Relaxed crystal structures

Cu2InGaSe4 (I-42m), relaxed in r2SCAN:
{"group": "I-42m", "cell": {"a": 5.708, "c": 11.346}, "sites": [["Cu", "4d", 0, 0.5, 0.25], ["In", "2a", 0, 0, 0], ["Ga", "2b", 0, 0, 0.5], ["Se", "8i", 0.236, 0.236, 0.3657]]}

Ag2InGaSe4 (I-42m), relaxed in r2SCAN:
{"group": "I-42m", "cell": {"a": 5.788, "c": 12.596}, "sites": [["Ag", "4d", 0, 0.5, 0.25], ["In", "2a", 0, 0, 0], ["Ga", "2b", 0, 0, 0.5], ["Se", "8i", 0.2357, 0.2357, 0.3824]]}

Ag2InGaS4 (I-42m), relaxed in r2SCAN:
{"group": "I-42m", "cell": {"a": 5.5, "c": 12.15}, "sites": [["Ag", "4d", 0, 0.5, 0.25], ["In", "2a", 0, 0, 0], ["Ga", "2b", 0, 0, 0.5], ["S", "8i", 0.2347, 0.2347, 0.3854]]}
